Relaxed structures from a DFT study of V3Al (Pm-3n)

They can include metastable forms and reference structures, such as a clean host or a free molecule. Learned potentials proposed many of the starting structures, and made any amorphous part.

A crystal (V3Al, net moment 1.5 μB), relaxed in rev-vdW-DF2:
{"group": "Pm-3n", "cell": {"a": 4.779}, "sites": [["Al", "2a", 0, 0, 0], ["V", "6c", 0, 0.5, 0.25]]}
